Relaxed structures: RbAlP

A uniaxial stress strained RbAlP along [010]. Positive strain is tensile. Indices refer to the conventional cell of the ordered crystal (C2/m). The atoms and the rest of the lattice relaxed, so that the only stress is the imposed one.

RbAlP (C2/m), relaxed in HSE06 (VASP):
{"group": "C2/m", "cell": {"a": 10.693, "b": 3.956, "c": 8.459, "beta": 119.43}, "sites": [["Al", "4i", 0.1484, 0.5, 0.0407], ["P", "4i", 0.2133, 0.5, 0.7991], ["Rb", "4i", 0.0691, 0, 0.3576]]}

RbAlP (C2/m), -1.6% uniaxial strain along [010], relaxed in HSE06 (VASP):
{"group": "C2/m", "cell": {"a": 10.711, "b": 3.892, "c": 8.476, "beta": 119.09}, "sites": [["Al", "4i", 0.1485, 0.5, 0.0405], ["P", "4i", 0.2124, 0.5, 0.7977], ["Rb", "4i", 0.0701, 0, 0.3588]]}

RbAlP (C2/m), -1.6% uniaxial strain along [010], relaxed in PBEsol (GPAW):
{"group": "C2/m", "cell": {"a": 10.688, "b": 3.878, "c": 8.322, "beta": 119.65}, "sites": [["Al", "4i", 0.1488, 0.5, 0.0414], ["P", "4i", 0.2093, 0.5, 0.7909], ["Rb", "4i", 0.0714, 0, 0.3612]]}

RbAlP (C2/m), -1.6% uniaxial strain along [010], relaxed in r2SCAN (VASP):
{"group": "C2/m", "cell": {"a": 10.728, "b": 3.898, "c": 8.449, "beta": 119.39}, "sites": [["Al", "4i", 0.149, 0.5, 0.0409], ["P", "4i", 0.2116, 0.5, 0.7966], ["Rb", "4i", 0.0726, 0, 0.3636]]}

RbAlP (C2/m), -0.8% uniaxial strain along [010], relaxed in HSE06 (VASP):
{"group": "C2/m", "cell": {"a": 10.703, "b": 3.924, "c": 8.467, "beta": 119.26}, "sites": [["Al", "4i", 0.1484, 0.5, 0.0406], ["P", "4i", 0.2128, 0.5, 0.7983], ["Rb", "4i", 0.0696, 0, 0.3582]]}

RbAlP (C2/m), -0.8% uniaxial strain along [010], relaxed in PBEsol (GPAW):
{"group": "C2/m", "cell": {"a": 10.681, "b": 3.909, "c": 8.313, "beta": 119.83}, "sites": [["Al", "4i", 0.1487, 0.5, 0.0415], ["P", "4i", 0.2097, 0.5, 0.7916], ["Rb", "4i", 0.0709, 0, 0.3605]]}

RbAlP (C2/m), -0.8% uniaxial strain along [010], relaxed in r2SCAN (VASP):
{"group": "C2/m", "cell": {"a": 10.719, "b": 3.929, "c": 8.441, "beta": 119.56}, "sites": [["Al", "4i", 0.1489, 0.5, 0.041], ["P", "4i", 0.2121, 0.5, 0.7973], ["Rb", "4i", 0.0721, 0, 0.363]]}

RbAlP (C2/m), +0.8% uniaxial strain along [010], relaxed in HSE06 (VASP):
{"group": "C2/m", "cell": {"a": 10.686, "b": 3.987, "c": 8.448, "beta": 119.61}, "sites": [["Al", "4i", 0.1483, 0.5, 0.0408], ["P", "4i", 0.2137, 0.5, 0.7997], ["Rb", "4i", 0.0687, 0, 0.3571]]}

RbAlP (C2/m), +0.8% uniaxial strain along [010], relaxed in PBEsol (GPAW):
{"group": "C2/m", "cell": {"a": 10.664, "b": 3.973, "c": 8.295, "beta": 120.19}, "sites": [["Al", "4i", 0.1487, 0.5, 0.0418], ["P", "4i", 0.2108, 0.5, 0.7931], ["Rb", "4i", 0.0698, 0, 0.3592]]}

RbAlP (C2/m), +0.8% uniaxial strain along [010], relaxed in r2SCAN (VASP):
{"group": "C2/m", "cell": {"a": 10.704, "b": 3.993, "c": 8.422, "beta": 119.9}, "sites": [["Al", "4i", 0.1488, 0.5, 0.0411], ["P", "4i", 0.2131, 0.5, 0.7987], ["Rb", "4i", 0.0711, 0, 0.3618]]}

RbAlP (C2/m), +1.6% uniaxial strain along [010], relaxed in HSE06 (VASP):
{"group": "C2/m", "cell": {"a": 10.674, "b": 4.019, "c": 8.449, "beta": 119.72}, "sites": [["Al", "4i", 0.1482, 0.5, 0.0408], ["P", "4i", 0.2144, 0.5, 0.8007], ["Rb", "4i", 0.0679, 0, 0.356]]}

RbAlP (C2/m), +1.6% uniaxial strain along [010], relaxed in PBEsol (GPAW):
{"group": "C2/m", "cell": {"a": 10.657, "b": 4.004, "c": 8.283, "beta": 120.38}, "sites": [["Al", "4i", 0.1486, 0.5, 0.0419], ["P", "4i", 0.2114, 0.5, 0.7938], ["Rb", "4i", 0.0693, 0, 0.3586]]}

RbAlP (C2/m), +1.6% uniaxial strain along [010], relaxed in r2SCAN (VASP):
{"group": "C2/m", "cell": {"a": 10.696, "b": 4.025, "c": 8.413, "beta": 120.07}, "sites": [["Al", "4i", 0.1487, 0.5, 0.0412], ["P", "4i", 0.2136, 0.5, 0.7995], ["Rb", "4i", 0.0706, 0, 0.3612]]}

RbAlP (C2/m), +1.6% uniaxial strain along [010], other dimensions held, relaxed in HSE06 (VASP):
{"group": "C2/m", "cell": {"a": 10.691, "b": 4.019, "c": 8.467, "beta": 119.38}, "sites": [["Al", "4i", 0.1483, 0.5, 0.0408], ["P", "4i", 0.2151, 0.5, 0.8014], ["Rb", "4i", 0.0667, 0, 0.3544]]}

RbAlP (C2/m), +1.6% uniaxial strain along [010], other dimensions held, relaxed in PBEsol (GPAW):
{"group": "C2/m", "cell": {"a": 10.672, "b": 4.004, "c": 8.304, "beta": 120.01}, "sites": [["Al", "4i", 0.1487, 0.5, 0.0419], ["P", "4i", 0.2121, 0.5, 0.7946], ["Rb", "4i", 0.0682, 0, 0.3572]]}

RbAlP (C2/m), +1.6% uniaxial strain along [010], other dimensions held, relaxed in r2SCAN (VASP):
{"group": "C2/m", "cell": {"a": 10.709, "b": 4.025, "c": 8.432, "beta": 119.73}, "sites": [["Al", "4i", 0.1488, 0.5, 0.0412], ["P", "4i", 0.2143, 0.5, 0.8001], ["Rb", "4i", 0.0695, 0, 0.3598]]}
